Relaxed crystal structures

MnSb2F12 (P-1), relaxed in PBE:
{"group": "P-1", "cell": {"a": 5.484, "b": 5.667, "c": 9.762, "alpha": 73.17, "beta": 86.74, "gamma": 61.57}, "sites": [["Mn", "1a", 0, 0, 0], ["Sb", "2i", 0.2906, 0.4971, 0.7507], ["F", "2i", 0.0033, 0.2843, 0.3959], ["F", "2i", 0.0673, 0.7173, 0.881], ["F", "2i", 0.1208, 0.2533, 0.8354], ["F", "2i", 0.4585, 0.7295, 0.706], ["F", "2i", 0.4274, 0.7448, 0.079], ["F", "2i", 0.4763, 0.7529, 0.3497]]}

BaMnSbF (P4/nmm), relaxed in PBE:
{"group": "P4/nmm", "origin": 2, "cell": {"a": 4.435, "c": 9.949}, "sites": [["Ba", "2c", 0.25, 0.25, 0.1499], ["Mn", "2b", 0.75, 0.25, 0.5], ["Sb", "2c", 0.25, 0.25, 0.6596], ["F", "2a", 0.75, 0.25, 0]]}

SrMn2Sb2 (P-3m1), relaxed in PBE:
{"group": "P-3m1", "cell": {"a": 4.524, "c": 7.77}, "sites": [["Sr", "1a", 0, 0, 0], ["Mn", "2d", "1/3", "2/3", 0.611], ["Sb", "2d", "1/3", "2/3", 0.2699]]}

BaMnSbF (R-3m), relaxed in PBE:
{"group": "R-3m", "cell": {"a": 4.51, "c": 35.571}, "sites": [["Ba", "6c", 0, 0, 0.3838], ["Mn", "6c", 0, 0, 0.1904], ["Sb", "6c", 0, 0, 0.1159], ["F", "6c", 0, 0, 0.3086]]}

CuSbF7 (Imma), relaxed in PBE:
{"group": "Imma", "cell": {"a": 7.116, "b": 11.177, "c": 8.061}, "sites": [["Cu", "4c", 0.25, 0.25, 0.25], ["Sb", "4a", 0, 0, 0], ["F", "4e", 0, 0.25, 0.3188], ["F", "8h", 0, 0.936, 0.2165], ["F", "16j", 0.1931, 0.1145, 0.0652]]}

FeSbF8 (Cmme), relaxed in PBE:
{"group": "Cmme", "cell": {"a": 7.515, "b": 7.773, "c": 12.463}, "sites": [["Fe", "4e", 0.25, 0.25, 0], ["Sb", "4g", 0, 0.25, 0.2765], ["F", "4a", 0.25, 0, 0], ["F", "4g", 0, 0.25, 0.9622], ["F", "8n", 0.1824, 0.25, 0.153], ["F", "8n", 0.1895, 0.25, 0.3743], ["F", "8m", 0, 0.0096, 0.2551]]}

CuSbF8 (Cmme), relaxed in PBE:
{"group": "Cmme", "cell": {"a": 7.354, "b": 7.624, "c": 12.343}, "sites": [["Cu", "4e", 0.25, 0.25, 0], ["Sb", "4g", 0, 0.25, 0.2736], ["F", "4a", 0.25, 0, 0], ["F", "4g", 0, 0.25, 0.961], ["F", "8n", 0.1925, 0.25, 0.1526], ["F", "8n", 0.1934, 0.25, 0.3729], ["F", "8m", 0, 0.005, 0.2532]]}

Fe2SbF9 (C2), relaxed in PBE:
{"group": "C2", "cell": {"a": 5.574, "b": 5.597, "c": 11.349, "beta": 102.81}, "sites": [["Sb", "2a", 0, 0, 0], ["Fe", "4c", 0.92, 0.1781, 0.325], ["F", "2b", 0, 0.178, 0.5], ["F", "4c", 0.8406, 0.1795, 0.1479], ["F", "4c", 0.2713, 0.2122, 0.092], ["F", "4c", 0.1703, 0.4297, 0.3281], ["F", "4c", 0.1684, 0.9281, 0.3215]]}

Ba3Mn2Sb2F4 (I4/mmm), relaxed in PBE:
{"group": "I4/mmm", "cell": {"a": 4.424, "c": 26.218}, "sites": [["Ba", "2a", 0, 0, 0], ["Ba", "4e", 0, 0, 0.3832], ["Mn", "4d", 0, 0.5, 0.25], ["Sb", "4e", 0, 0, 0.1892], ["F", "8g", 0, 0.5, 0.059]]}

MnFe2F9 (P4/mmm), relaxed in PBE:
{"group": "P4/mmm", "cell": {"a": 3.884, "c": 11.71}, "sites": [["Mn", "1a", 0, 0, 0], ["Fe", "2g", 0, 0, 0.3338], ["F", "1b", 0, 0, 0.5], ["F", "2g", 0, 0, 0.1643], ["F", "2f", 0, 0.5, 0], ["F", "4i", 0, 0.5, 0.3326]]}

NaMnSb (P4/nmm), relaxed in PBE:
{"group": "P4/nmm", "origin": 2, "cell": {"a": 4.392, "c": 7.494}, "sites": [["Na", "2c", 0.25, 0.25, 0.1541], ["Mn", "2b", 0.75, 0.25, 0.5], ["Sb", "2c", 0.25, 0.25, 0.7172]]}
